Relaxed point defects in AgNa3Y4S4Se4 (C2/m)

Each is one defect in a periodic cell, named by the atoms that it adds and removes. Nearby atoms may have rearranged, and its site needn't be the most stable one. Unless it was free, the lattice is the bulk crystal's, which may come from another functional.

One interstitial Se atom (Ag4Na12S16Se17Y16, charge -1, atomic moments summing to 0.7 μB), relaxed in r2SCAN:
65
Lattice="-4.7742 -8.0954 6.5853 -4.7742 8.0954 6.5853 -9.5008 0 -6.6575" pbc="T T T"
Y -11.859 -0.012 -3.354
Se -6.041 1.7 -1.971
S -9.655 4.047 -1.754
S -9.696 -4.049 -1.689
Se -13 -2.025 -1.714
S -9.672 -0.022 -1.686
Se -12.962 2.003 -1.684
S -2.561 -0.002 -1.616
Y -10.651 1.981 -0.06
Na -14.208 4.052 -0.061
Y -10.654 -2.043 -0.046
Na -7.135 -0.082 -0.04
Y -3.602 1.998 -0.001
Ag -8.081 4.069 0.062
S -11.707 -4.045 1.531
S -11.628 0.019 1.496
S -11.602 4.055 1.52
Se -8.346 -5.971 1.623
Se -8.357 -2.118 1.633
Se -1.19 -2.008 1.643
S -4.557 -0.025 1.607
Se -8.307 1.984 1.635
Se -1.233 1.975 1.607
S -4.446 4.183 2.106
Na -13.11 -6.162 3.049
Na -13.096 -1.918 3.091
Y -16.502 -4.031 3.231
Y -16.63 -0.005 3.213
Y -9.457 0.01 3.195
Na -13.026 2.019 3.215
Y -16.595 4.046 3.227
Na -13.018 6.077 3.214
Na -5.953 -6.028 3.307
Na -5.965 -2.064 3.319
Na -5.891 2.029 3.329
Y -9.453 4.044 3.254
Y -9.662 -4.054 3.437
Na -5.909 6.147 3.402
Se -10.775 -1.735 4.713
Se -17.724 -1.978 4.931
S -14.438 0.029 4.894
Se -17.772 2.021 4.869
Se -10.621 2.083 4.885
Se -10.609 6.035 4.878
S -7.302 -4.056 4.975
S -7.362 -0.039 4.987
S -7.303 4.046 4.997
Ag -5.039 0.007 6.209
Se -10.377 -4.304 6.399
Y -15.403 -1.982 6.513
Na -11.892 0.111 6.523
Y -15.425 2.039 6.536
Na -4.808 -4.047 6.556
Y -8.525 -2.119 6.613
Y -8.312 2 6.571
Y -8.319 6.058 6.585
Ag -11.5 4.07 6.774
S -16.392 -0.028 8.069
Se -13.033 -1.987 8.21
Se -6.022 -1.976 8.167
S -9.34 0.03 8.196
Se -5.964 2.007 8.226
S -9.278 4.04 8.209
Y -14.197 -0.021 9.742
Ag -9.803 -0.014 12.847

One interstitial Na atom (Ag4Na13S16Se16Y16, charge +1), loosely relaxed in r2SCAN:
65
Lattice="-4.7742 -8.0954 6.5853 -4.7742 8.0954 6.5853 -9.5008 0 -6.6575" pbc="T T T"
Se -10.732 -1.985 -4.94
Se -10.729 1.982 -4.939
Na -8.435 -1.554 -3.354
Y -11.884 -4.044 -3.322
Y -11.933 0.008 -3.279
Y -11.896 4.052 -3.313
Y -4.729 0.017 -3.239
Se -13.046 -6.06 -1.648
S -9.751 -4.05 -1.569
Se -13.048 -2.035 -1.644
S -9.751 0.018 -1.557
S -2.609 -0.003 -1.558
Se -13.045 2.026 -1.622
Se -5.932 2.032 -1.587
S -9.739 4.047 -1.577
Se -13.047 6.071 -1.619
Ag -7.417 4.04 -0.175
Y -10.746 -6.083 0.041
Y -10.745 -2.016 0.036
Y -3.525 -2.003 0.048
Na -7.119 -0.034 0.035
Y -10.705 2.019 0.023
Na -14.274 4.049 0.032
Y -10.708 6.074 0.022
Ag -13.975 -8.045 0.146
Ag -13.98 -0.035 0.136
Y -3.58 2.03 0.059
Na -6.926 -4.051 0.382
S -11.718 -4.047 1.622
Se -15.503 -1.982 1.644
S -11.682 -0.025 1.632
Se -15.511 1.984 1.644
Se -8.34 1.997 1.646
S -11.671 4.048 1.647
Se -8.341 6.088 1.648
Se -8.415 -6.072 1.704
Se -8.415 -2.027 1.707
S -4.571 -0.015 1.651
Na -13.204 1.534 3.212
Na -13.102 -5.995 3.321
Na -13.105 -2.101 3.322
Y -16.708 -0.015 3.305
Y -9.503 -0.016 3.348
Na -5.933 1.994 3.34
Y -9.326 4.041 3.274
Na -5.929 6.104 3.34
Na -5.979 -6.113 3.394
Y -9.563 -4.052 3.367
Na -5.975 -1.984 3.392
Ag -12.29 4.032 4.109
Se -10.66 2.042 4.938
Se -10.659 6.038 4.933
S -7.371 -4.046 5.037
Se -10.706 -2.036 4.997
S -14.526 -0.019 5.029
S -7.382 -0.003 5.029
S -7.293 4.048 5.052
Y -8.354 -2.03 6.65
Na -11.909 0.013 6.628
Y -8.301 2.001 6.63
Na -4.823 -4.047 6.65
S -16.458 0.016 8.224
S -9.346 0.019 8.237
S -9.286 4.046 8.245
S -9.301 -4.049 8.265

One interstitial Ag atom (Ag5Na12S16Se16Y16, charge +1), relaxed in r2SCAN:
65
Lattice="-4.7742 -8.0954 6.5853 -4.7742 8.0954 6.5853 -9.5008 0 -6.6575" pbc="T T T"
Ag -9.152 0.013 -6.383
Se -10.708 -2.005 -4.99
Na -8.33 -1.942 -3.359
Y -11.876 -4.043 -3.348
Y -11.886 0.007 -3.348
Y -4.755 -0.003 -3.279
Na -8.346 2.041 -3.313
Se -13.052 -2.008 -1.703
Se -13.045 2.01 -1.7
S -9.736 4.046 -1.653
S -9.809 -4.051 -1.622
Se -5.876 -1.995 -1.632
S -9.73 -0.005 -1.614
S -2.625 -0.007 -1.614
Se -5.936 2.03 -1.634
Ag -7.515 4.032 -0.233
Na -14.275 4.048 -0.066
Y -10.772 -6.095 -0.016
Y -10.777 -2.005 -0.022
Y -3.505 -1.994 0.002
Na -7.152 0.019 0.004
Y -10.719 2.03 -0.029
Y -3.578 2.035 0.007
Y -10.717 6.06 -0.026
Ag -13.926 0.027 0.226
Se -8.424 -6.103 1.643
S -11.737 -4.05 1.572
Ag -6.838 -4.046 1.614
Se -8.43 -1.998 1.642
S -11.694 -0.002 1.613
S -4.556 0.001 1.605
Se -8.381 2.023 1.648
Se -1.232 2.003 1.646
S -11.696 4.044 1.592
Se -8.379 6.062 1.645
Y -16.661 -0.016 3.232
Na -13.105 1.938 3.226
Y -9.625 -4.052 3.323
Na -13.119 -2.049 3.273
Y -9.531 -0.003 3.312
Na -5.949 2.073 3.281
Y -9.498 4.047 3.273
Y -2.401 4.047 3.291
Na -5.95 6.018 3.283
Na -5.935 -1.776 3.42
S -7.379 -4.052 4.94
Se -17.819 -2.009 4.888
Se -17.82 2.011 4.879
Se -10.71 -2.035 4.951
S -14.508 0.001 4.97
S -7.398 -0.001 4.972
Se -10.652 1.993 4.953
S -7.351 4.044 4.982
Ag -12.187 4.046 5.438
Na -4.821 -4.048 6.563
Y -8.351 -2.039 6.594
Na -11.923 -0.028 6.589
Y -8.282 1.987 6.586
S -9.306 -4.05 8.204
Se -6.005 -2.009 8.233
S -16.47 -0.006 8.197
S -9.333 -0.004 8.191
S -9.209 4.044 8.186
Se -5.982 2.004 8.254
Na -10.709 1.774 10.006

One interstitial Y atom (Ag4Na12S16Se16Y17, charge +3), relaxed in r2SCAN:
65
Lattice="-4.7742 -8.0954 6.5853 -4.7742 8.0954 6.5853 -9.5008 0 -6.6575" pbc="T T T"
Se -10.739 -2.032 -4.921
Se -10.723 1.972 -4.946
Na -8.438 -1.446 -3.382
Y -11.866 -4.051 -3.292
Y -11.938 0.014 -3.285
Y -11.892 4.044 -3.302
Y -4.731 0.005 -3.228
Se -13.031 -6.038 -1.648
Se -13.03 -2.058 -1.649
S -2.62 -0.002 -1.569
Se -13.04 2.005 -1.611
Se -5.935 2.002 -1.594
S -9.709 4.048 -1.586
Se -13.04 6.089 -1.612
S -9.743 -0.011 -1.548
S -9.644 -4.048 -1.444
Ag -7.402 4.043 -0.131
Y -3.477 -1.973 0.045
Y -10.676 2.003 -0.016
Na -14.261 4.048 0.01
Ag -13.992 -8.042 0.147
Y -10.78 -6.097 0.052
Y -10.779 -2 0.054
Ag -13.991 -0.049 0.146
Na -7.13 0.012 0.056
Y -3.581 2.035 0.088
Y -7.004 -4.05 0.242
S -11.701 -4.048 1.627
Se -15.499 -1.978 1.642
S -11.65 -0.026 1.643
S -4.574 -0.035 1.649
S -11.606 4.048 1.553
Se -8.357 -6.031 1.7
Se -8.355 -2.069 1.699
Se -15.51 2.027 1.664
Se -8.338 1.985 1.685
Se -8.335 6.106 1.682
Na -13.212 1.442 3.205
Na -13.121 -5.983 3.314
Na -13.119 -2.11 3.315
Y -16.713 -0.012 3.301
Na -5.908 2.008 3.346
Y -9.313 4.049 3.252
Na -5.908 6.07 3.345
Y -9.607 -4.048 3.433
Y -9.505 -0.013 3.356
Na -5.961 -6.158 3.471
Na -5.958 -1.948 3.463
Ag -12.45 4.043 3.788
S -7.39 -4.054 5.037
Se -10.71 -2.005 4.992
S -14.518 0.008 5.037
S -7.394 -0.002 5.015
Se -10.709 2.091 4.984
Se -10.713 6.001 4.983
S -7.314 4.044 5.059
Y -15.448 -2.004 6.572
Na -11.896 -0.012 6.647
Y -8.248 1.969 6.633
Na -4.826 -4.048 6.655
Y -8.355 -2.041 6.67
S -16.425 0.024 8.228
S -9.347 0.029 8.232
S -9.442 4.049 8.191
S -9.305 -4.05 8.275

One interstitial Y atom (Ag4Na12S16Se16Y17, charge +2, atomic moments summing to 0.6 μB), loosely relaxed in r2SCAN:
65
Lattice="-4.7742 -8.0954 6.5853 -4.7742 8.0954 6.5853 -9.5008 0 -6.6575" pbc="T T T"
Se -10.743 -2.021 -4.923
Se -10.71 1.974 -4.94
Na -8.446 -1.464 -3.355
Y -11.891 -4.045 -3.306
Y -11.93 0.011 -3.288
Y -11.885 4.051 -3.306
Y -4.711 0.014 -3.217
Se -13.045 -2.046 -1.651
Se -13.045 -6.049 -1.65
Se -5.909 -2.019 -1.571
S -2.575 0.005 -1.568
Se -13.04 2.011 -1.618
Se -5.917 2.033 -1.594
S -9.715 4.047 -1.579
Se -13.045 6.081 -1.612
S -9.692 -4.054 -1.481
S -9.748 0.004 -1.542
Ag -7.404 4.046 -0.13
Na -14.32 -4.048 0.003
Y -10.778 -2.011 0.045
Y -3.497 -1.968 0.037
Y -10.689 2.007 0.005
Na -14.296 4.043 0
Y -10.691 6.086 0.002
Ag -13.984 -8.045 0.146
Y -10.775 -6.091 0.05
Ag -13.991 -0.042 0.14
Na -7.09 0.064 0.086
Y -3.566 2.027 0.075
Y -7.026 -4.05 0.172
S -11.694 -4.048 1.635
Se -15.484 -1.973 1.643
S -11.665 -0.038 1.648
S -11.672 4.044 1.557
Se -8.355 -6.038 1.667
Se -8.356 -2.061 1.665
S -4.567 -0.016 1.657
Se -15.521 2.013 1.667
Se -8.353 2.016 1.683
Se -8.359 6.077 1.685
Na -13.208 1.449 3.213
Na -13.096 -5.985 3.328
Na -13.099 -2.112 3.33
Y -16.71 -0.024 3.302
Na -5.93 2.043 3.348
Y -9.407 4.043 3.295
Na -5.928 6.041 3.339
Na -5.962 -6.139 3.446
Y -9.559 -4.051 3.401
Na -5.959 -1.958 3.442
Y -9.485 -0.012 3.364
Ag -12.424 4.043 3.829
S -7.362 -4.049 5.042
Se -10.691 -2.035 4.99
S -14.523 -0.005 5.041
S -7.348 -0.01 5.013
Se -10.688 2.019 5.006
S -7.335 4.045 5.056
Y -8.272 1.966 6.615
Y -8.336 -2.029 6.661
Na -11.863 -0.065 6.67
S -16.439 0.026 8.237
S -9.341 0.019 8.24
S -9.442 4.043 8.18
S -9.293 -4.048 8.262

S in place of one Na atom (Ag4Na11S17Se16Y16, charge +1), loosely relaxed in r2SCAN:
64
Lattice="-4.7742 -8.0954 6.5853 -4.7742 8.0954 6.5853 -9.5008 0 -6.6575" pbc="T T T"
Se -10.605 2.006 -4.825
S -9.056 0.885 -3.512
Y -11.881 -4.038 -3.359
Y -11.9 4.119 -3.262
S -9.732 -3.996 -1.702
Se -13.054 -2.008 -1.676
Se -5.934 -1.991 -1.689
Se -13.043 2.017 -1.693
S -9.758 4.083 -1.652
S -2.615 0.012 -1.6
S -9.752 0.228 -1.643
Y -3.677 2.021 -0.066
Na -14.173 -4.047 0.006
Y -10.733 -2.127 0.004
Y -3.612 -2.04 -0.006
Na -7.067 0.042 0.045
Y -10.776 2.196 0.062
S -11.612 0.015 1.492
Se -8.32 -6.024 1.61
S -11.663 -4.038 1.55
Se -15.484 -2.027 1.599
Se -8.364 -2.028 1.578
S -4.603 0.016 1.601
Se -8.375 2.082 1.61
S -11.709 4.136 1.607
Se -8.315 6.044 1.625
Se -1.296 -1.973 1.656
Na -13.089 6.018 3.145
Na -13.062 -2.029 3.227
Y -16.62 0.015 3.231
Y -9.518 0.011 3.235
Na -13.091 2.038 3.249
Na -5.932 6.023 3.24
Na -5.945 -6.069 3.286
Y -9.516 -4.049 3.263
Na -5.983 -2.061 3.307
Y -2.546 -0.055 3.3
Na -5.966 2.095 3.275
Y -9.51 4.08 3.292
Se -10.681 -6.073 4.88
Se -17.797 -1.981 4.918
Se -10.646 -2.037 4.913
S -14.434 0.03 4.897
S -7.353 -0.003 4.94
Se -17.789 2.031 4.9
Se -10.668 2.036 4.899
S -7.319 -4.087 5.017
S -7.354 4.063 5.004
Ag -12.231 -4.169 6.083
Ag -5.157 0 6.404
Y -15.39 -1.983 6.526
Y -15.406 2.048 6.523
Y -8.32 -2.038 6.588
Na -11.87 0.001 6.576
Y -8.344 2.009 6.576
Na -4.801 4.087 6.607
Ag -11.543 4.059 6.746
S -16.31 0.012 8.063
S -9.219 -4.087 8.214
S -9.297 -0.009 8.192
Se -5.993 2.029 8.236
S -9.337 4.037 8.21
Y -14.274 0.011 9.796
Ag -9.831 -0.023 12.588

S in place of one Na atom (Ag4Na11S17Se16Y16, charge +3), loosely relaxed in r2SCAN:
64
Lattice="-4.7742 -8.0954 6.5853 -4.7742 8.0954 6.5853 -9.5008 0 -6.6575" pbc="T T T"
Se -10.436 1.863 -4.889
S -8.822 1.498 -3.441
Y -11.884 -4.065 -3.34
Y -11.921 4.134 -3.274
S -9.566 0.28 -1.981
S -9.752 -4.021 -1.673
Se -13.036 -2.001 -1.663
Se -13.011 2.005 -1.71
S -9.76 4.126 -1.652
S -2.596 0.045 -1.578
Na -14.254 -4.04 -0.07
Y -3.789 2.055 -0.126
Na -7.044 -0.004 0.029
Y -10.732 2.161 0.021
Y -10.773 -2.216 0.072
S -11.583 0.004 1.438
Se -8.341 -6.05 1.596
S -11.719 -4.098 1.586
Se -8.366 -2.065 1.556
S -4.588 0.027 1.566
Se -8.344 2.069 1.567
S -11.691 4.076 1.582
Se -8.366 6.064 1.604
Se -1.245 -1.944 1.677
Na -13.083 -2.005 3.23
Y -16.634 0.018 3.214
Y -9.506 0.001 3.212
Na -13.06 5.936 3.215
Y -9.509 -4.058 3.255
Na -5.995 -2.079 3.309
Y -2.611 -0.06 3.298
Na -13.082 2.021 3.257
Na -5.966 2.088 3.274
Y -9.491 4.049 3.286
Se -10.776 -6.055 4.843
Se -17.837 -1.97 4.908
Se -10.665 -2.049 4.898
S -14.486 0.003 4.947
S -7.351 -0.016 4.928
Se -17.829 1.986 4.907
Se -10.658 2.023 4.887
Se -10.678 6.062 4.907
S -7.348 -4.099 5.006
S -7.333 4.055 4.99
Ag -12.256 -4.001 6.23
Ag -5.197 0.013 6.435
Y -15.466 -2.01 6.545
Na -11.889 0.001 6.546
Y -15.441 2.025 6.519
Y -8.333 -2.035 6.573
Y -8.333 2.006 6.568
Na -4.794 4.073 6.608
Y -8.349 6.044 6.559
Ag -11.524 4.016 6.777
S -9.223 -4.095 8.219
Se -5.989 -2.048 8.247
S -16.412 0.016 8.185
S -9.299 -0.014 8.174
Se -5.982 2.024 8.241
S -9.311 4.053 8.208
Na -10.717 -2.053 9.825
Y -14.256 0.008 9.849
Na -10.724 2.01 9.86
Ag -9.842 -0.054 12.866

S in place of one Na atom (Ag4Na11S17Se16Y16, charge -1), loosely relaxed in r2SCAN:
64
Lattice="-4.7742 -8.0954 6.5853 -4.7742 8.0954 6.5853 -9.5008 0 -6.6575" pbc="T T T"
S -9.995 2.311 -4.012
Y -11.852 -4.004 -3.374
Y -11.669 0.126 -3.45
Na -8.3 -1.977 -3.298
Se -12.984 -1.944 -1.756
S -9.699 -4.044 -1.654
Se -12.992 1.996 -1.721
S -2.674 -0.002 -1.639
S -9.686 -0.062 -1.532
S -9.718 4.119 -1.532
Ag -7.45 -4.024 -0.224
Y -3.838 2.036 -0.071
Na -14.268 3.997 -0.068
Y -10.698 -6.05 -0.018
Na -14.211 -4.073 0.017
Y -10.715 -2.013 -0.025
Y -3.559 -2.01 0.039
Na -7.199 -0.026 -0.045
Y -10.664 2.012 -0.032
Y -10.721 6.084 0.015
Ag -13.878 0.012 0.128
S -11.675 -4.019 1.527
Se -8.365 -6.052 1.64
S -11.68 0.017 1.632
S -4.56 0.004 1.634
S -11.696 4.028 1.595
Se -15.466 6.022 1.589
Se -8.359 6.033 1.643
Se -8.361 -2.034 1.663
Se -8.349 2.035 1.657
Y -16.637 0.014 3.235
Na -5.966 -6.043 3.324
Y -16.602 -4.013 3.28
Y -9.58 -4.04 3.255
Na -13.092 -2.075 3.269
Na -5.932 -2.004 3.32
Y -9.507 -0.001 3.291
Na -13.086 2.032 3.272
Na -5.933 1.982 3.333
Y -9.519 4.044 3.292
Na -5.977 6.051 3.305
Y -9.539 8.077 3.264
Se -10.802 -6.092 4.812
Se -17.741 2.078 4.816
Se -17.819 -2.055 4.852
S -7.439 -4.049 4.969
Se -10.686 -2.026 4.951
S -14.494 0.001 4.963
S -7.404 -0.004 4.984
Se -10.675 2.033 4.951
S -7.351 4.038 5
Se -10.671 6.035 4.954
Ag -12.15 -4.143 6.145
Ag -18.274 -0.096 6.501
Y -8.332 -2.034 6.592
Na -11.928 -0.003 6.601
Y -8.342 2.024 6.613
Se -6.003 -6.717 7.34
S -9.226 -4.08 8.249
Se -5.985 -1.994 8.23
S -16.417 -0.005 8.192
S -9.325 -0.011 8.212
Se -5.98 1.977 8.228
S -9.287 4.049 8.221

S in place of one Na atom (Ag4Na11S17Se16Y16, charge -3), relaxed in r2SCAN:
64
Lattice="-4.7742 -8.0954 6.5853 -4.7742 8.0954 6.5853 -9.5008 0 -6.6575" pbc="T T T"
Y -11.416 0.157 -3.418
S -9.615 2.049 -2.912
Se -12.996 -1.944 -1.821
Se -12.949 1.981 -1.751
S -2.677 -0.053 -1.701
Se -5.982 1.941 -1.73
S -9.772 -4.115 -1.638
S -9.564 -0.442 -1.398
Y -10.402 2.053 -0.37
Ag -7.546 -4 -0.263
Na -14.197 3.971 -0.119
Y -10.815 -6.055 0.01
Y -3.528 -2.005 -0.013
Na -7.114 -0.106 0.02
Y -3.748 2.018 -0.018
Y -10.86 -2.083 0.06
Ag -13.812 0.002 0.095
Y -10.94 6.19 0.115
Se -15.415 6.03 1.521
Se -8.426 -6.055 1.63
S -11.777 -4.077 1.62
S -4.498 -0.044 1.616
S -11.663 0.057 1.594
Se -8.297 2.025 1.62
S -11.695 3.99 1.562
Se -8.439 6.069 1.636
S -11.77 -8.004 1.69
Se -8.403 -2.095 1.691
Y -16.263 -4.25 3.117
Y -16.675 -0.021 3.242
Na -13.095 2.027 3.233
Y -9.517 4.023 3.217
Na -5.978 6.009 3.246
Na -6.026 -6.085 3.33
Y -9.618 -4.067 3.299
Na -5.936 -1.999 3.258
Na -13.105 -1.899 3.273
Y -9.505 0.011 3.25
Na -5.849 1.99 3.294
Na -13.085 5.991 3.328
Y -9.561 8.055 3.273
S -7.436 -4.018 4.918
Se -10.686 2.031 4.925
Se -10.665 5.98 4.948
Se -10.692 -1.992 4.951
S -7.391 -0.008 4.963
S -14.57 0.088 4.991
S -7.344 4.011 4.958
S -14.514 -3.5 5.102
Ag -12.242 -4.226 5.677
Na -4.77 -3.968 6.482
Y -8.342 -2.06 6.595
Na -11.996 -0.001 6.575
Y -8.342 2.016 6.568
Ag -18.58 0.009 6.661
Se -6.073 -6.173 7.607
Se -5.946 -1.956 8.18
S -9.344 -0.003 8.179
Se -6.004 1.981 8.209
S -9.286 4.044 8.174
S -9.192 -4.044 8.252
Y -7.14 4.077 9.841
Se -8.327 2.056 11.449
Se -8.345 -2.038 11.465

S in place of one Na atom (Ag4Na11S17Se16Y16, charge +2, atomic moments summing to 0.7 μB), loosely relaxed in r2SCAN:
64
Lattice="-4.7742 -8.0954 6.5853 -4.7742 8.0954 6.5853 -9.5008 0 -6.6575" pbc="T T T"
Se -10.468 1.919 -4.831
S -8.849 1.477 -3.376
Y -11.919 4.123 -3.276
S -9.601 0.264 -1.906
S -9.745 -4.012 -1.675
Se -13.033 -2.005 -1.663
Se -13.026 2.015 -1.698
S -2.604 0.042 -1.592
S -9.767 4.114 -1.644
Na -14.232 -4.043 -0.05
Y -3.768 2.042 -0.12
Na -7.045 -0.001 0.029
Y -10.749 2.16 0.036
Y -10.762 -2.208 0.07
S -11.599 -0.003 1.446
Se -8.35 -6.053 1.6
S -11.711 -4.097 1.578
Se -8.364 -2.059 1.555
S -4.591 0.027 1.574
Se -8.361 2.056 1.581
S -11.697 4.085 1.589
Se -8.338 6.054 1.608
Se -1.255 -1.937 1.695
Y -9.511 -4.051 3.248
Na -13.086 -2.021 3.24
Y -16.634 0.019 3.216
Y -9.511 -0.012 3.214
Y -16.648 4.035 3.238
Na -13.052 5.972 3.19
Na -5.987 -2.071 3.299
Y -2.611 -0.047 3.308
Na -13.089 2.024 3.253
Na -5.966 2.091 3.273
Y -9.493 4.062 3.282
Se -10.751 -6.064 4.848
Se -17.822 -1.979 4.903
Se -10.655 -2.047 4.894
S -14.465 0.005 4.919
S -7.346 -0.012 4.924
Se -17.813 2.003 4.897
Se -10.659 2.022 4.881
Se -10.678 6.075 4.904
S -7.34 -4.1 5.005
S -7.335 4.056 4.995
Ag -12.261 -4.038 6.212
Ag -5.208 -0.002 6.447
Y -15.442 -1.999 6.543
Na -11.887 -0.002 6.546
Y -15.439 2.015 6.511
Y -8.333 -2.036 6.571
Y -8.334 2.006 6.571
Na -4.795 4.084 6.614
Y -8.347 6.054 6.559
Ag -11.508 4.014 6.751
S -16.403 -0.009 8.13
S -9.223 -4.1 8.208
Se -5.991 -2.047 8.249
S -9.3 -0.014 8.171
Se -5.981 2.029 8.235
S -9.309 4.055 8.207
Na -10.717 -2.055 9.826
Y -14.274 -0.011 9.815
Na -10.722 2.015 9.855
Ag -9.863 -0.05 12.808

S in place of one Na atom (Ag4Na11S17Se16Y16, charge -2, atomic moments summing to 0.7 μB), loosely relaxed in r2SCAN:
64
Lattice="-4.7742 -8.0954 6.5853 -4.7742 8.0954 6.5853 -9.5008 0 -6.6575" pbc="T T T"
Y -11.547 0.116 -3.412
Na -8.311 -2.034 -3.259
S -9.718 2.103 -3.255
Se -12.986 -1.946 -1.789
S -2.667 -0.031 -1.668
Se -5.97 1.933 -1.728
Se -12.97 1.977 -1.738
S -9.751 -4.09 -1.634
S -9.601 -0.281 -1.432
Ag -7.49 -4.024 -0.254
Y -10.498 2.04 -0.269
Na -14.218 3.977 -0.103
Y -10.778 -6.057 0.013
Y -10.796 -2.062 0.038
Y -3.533 -2.015 -0.001
Na -7.129 -0.075 0.033
Y -3.743 2.015 -0.017
Ag -13.869 -0.001 0.112
Y -10.89 6.173 0.099
Se -15.423 6.051 1.54
Se -8.405 -6.056 1.633
S -11.738 -4.055 1.598
S -4.498 -0.032 1.634
S -11.666 0.064 1.579
Se -8.327 2.036 1.62
S -11.695 3.987 1.561
Se -8.435 6.069 1.64
S -11.755 -8.024 1.67
Se -8.382 -2.085 1.681
Y -16.394 -4.184 3.136
Y -16.672 -0.019 3.238
Y -9.507 0.014 3.243
Na -13.087 2.029 3.24
Y -9.524 4.033 3.237
Y -16.628 4.078 3.194
Na -6 -6.078 3.327
Y -9.598 -4.071 3.287
Na -5.936 -2.017 3.287
Na -13.107 -1.927 3.273
Na -5.89 2.002 3.288
Na -5.98 6.021 3.255
Y -9.549 8.06 3.266
Se -17.807 2.055 4.813
S -7.43 -4.044 4.949
Se -10.683 -1.999 4.938
Se -10.68 2.032 4.928
S -14.551 0.049 4.986
S -7.401 -0.013 4.953
S -7.348 4.018 4.966
Se -10.668 5.997 4.955
S -14.517 -3.677 5.124
Ag -12.178 -4.183 5.663
Na -4.732 -3.972 6.528
Y -8.335 -2.046 6.598
Ag -18.547 -0.061 6.591
Na -11.986 -0.001 6.573
Y -8.34 2.011 6.578
Se -6.027 -6.243 7.642
S -9.213 -4.053 8.244
Se -5.953 -1.976 8.199
S -9.339 -0.008 8.184
Se -5.993 1.975 8.223
S -9.274 4.042 8.194
Se -8.321 -2.072 11.466

S in place of one Ag atom (Ag3Na12S17Se16Y16, charge +1), relaxed in r2SCAN:
64
Lattice="-4.7742 -8.0954 6.5853 -4.7742 8.0954 6.5853 -9.5008 0 -6.6575" pbc="T T T"
S -9.622 -0.02 -5.336
Y -11.945 -4.114 -3.275
Y -11.943 -0.005 -3.261
Y -11.941 4.118 -3.265
S -9.71 -3.999 -1.736
Se -13.043 -2.002 -1.701
S -9.732 0.006 -1.66
Se -13.04 2.004 -1.706
S -9.705 4.011 -1.726
S -2.636 -0.006 -1.621
Y -3.713 -2.011 -0.106
Na -7.172 0 -0.066
Y -3.698 2.003 -0.111
Y -10.69 -2.009 -0.031
Y -10.692 2.017 -0.028
S -11.652 -4.067 1.514
Se -1.304 -1.961 1.495
Se -1.269 1.938 1.501
S -11.665 4.076 1.517
Se -15.46 -2.094 1.582
Se -8.343 -2.03 1.597
S -11.656 0.003 1.569
S -4.541 0.003 1.597
Se -8.346 2.029 1.599
Se -15.465 2.084 1.577
Se -8.298 6.042 1.601
Na -13.061 -6.06 3.215
Y -9.48 -4.048 3.231
Na -5.944 -2.058 3.241
Na -13.027 -2.012 3.198
Y -16.596 -0.003 3.213
Na -13.033 2.006 3.191
Na -5.945 2.059 3.241
Y -9.494 4.044 3.228
Na -13.075 6.083 3.228
Y -9.517 -0.002 3.261
Se -10.721 -6.056 4.847
Se -10.729 6.059 4.842
Se -10.64 -2.062 4.908
Se -17.757 -1.976 4.885
S -14.403 0 4.885
S -7.336 0.001 4.936
Se -17.752 1.98 4.883
Se -10.648 2.057 4.91
S -7.334 -4.078 4.962
S -7.348 4.072 4.962
Ag -12.276 -4.028 6.304
Ag -12.293 3.996 6.293
Na -4.729 -4.053 6.524
Y -15.39 -2.016 6.498
Na -11.842 -0.015 6.548
Ag -5.222 -0.017 6.475
Y -15.378 2.026 6.494
Na -4.731 4.052 6.526
Y -8.313 -2.052 6.567
Y -8.318 2.045 6.566
S -16.302 0.018 8.083
S -9.225 -4.089 8.196
S -9.254 -0.004 8.166
Se -13.061 2.045 8.183
S -9.241 4.081 8.193
Y -14.239 0.001 9.809
Na -10.7 -1.976 9.912
Na -10.689 1.96 9.904

S in place of one Ag atom (Ag3Na12S17Se16Y16, charge +2, atomic moments summing to 0.7 μB), loosely relaxed in r2SCAN:
64
Lattice="-4.7742 -8.0954 6.5853 -4.7742 8.0954 6.5853 -9.5008 0 -6.6575" pbc="T T T"
S -9.704 -0.001 -6.057
Y -11.966 -4.173 -3.221
Y -11.97 4.177 -3.218
S -9.719 -4.011 -1.734
Se -13.063 -2.044 -1.687
S -9.752 0.001 -1.717
Se -13.06 2.045 -1.689
S -9.716 4.011 -1.73
S -2.655 0.003 -1.635
Na -14.25 -4.077 -0.098
Y -3.682 -2.02 -0.081
Na -7.166 -0.002 -0.064
Y -3.681 2.022 -0.084
Na -14.253 4.075 -0.099
Y -10.684 -2.014 -0.043
Y -10.687 2.011 -0.04
S -11.648 -4.067 1.521
Se -1.158 -1.796 1.522
Se -1.149 1.793 1.532
S -11.648 4.067 1.522
Se -15.466 -2.104 1.604
Se -8.345 -2.038 1.587
S -11.634 -0.001 1.555
S -4.545 0.002 1.594
Se -8.341 2.037 1.585
Se -15.468 2.096 1.601
Se -8.317 6.05 1.596
Na -13.033 -6.058 3.23
Y -9.481 -4.044 3.231
Na -5.951 -2.062 3.242
Na -13.021 -2.015 3.202
Y -16.571 -0.005 3.193
Na -13.021 2.005 3.195
Y -9.488 4.035 3.237
Na -13.034 6.067 3.222
Y -9.513 -0.001 3.258
Na -5.956 2.066 3.25
Y -2.545 -0.004 3.449
Se -10.713 -6.045 4.876
Se -10.643 -2.072 4.922
Se -17.778 -1.943 4.91
S -14.417 0 4.908
S -7.338 0.001 4.939
Se -17.773 1.941 4.91
Se -10.647 2.065 4.922
Se -10.712 6.042 4.872
S -7.335 -4.082 4.979
S -7.335 4.085 4.978
Ag -12.242 -4.029 6.32
Ag -12.274 3.989 6.305
Y -15.386 -2.022 6.51
Na -11.838 -0.002 6.548
Y -15.377 2.023 6.514
Y -8.297 -2.045 6.579
Ag -5.279 -0.016 6.551
Y -8.303 2.044 6.574
S -16.374 0 8.102
S -9.205 -4.095 8.219
S -9.251 0.001 8.172
Se -13.085 2.032 8.19
S -9.202 4.096 8.216
Y -14.273 0 9.828
Na -10.703 -1.973 9.895
Na -10.703 1.975 9.898
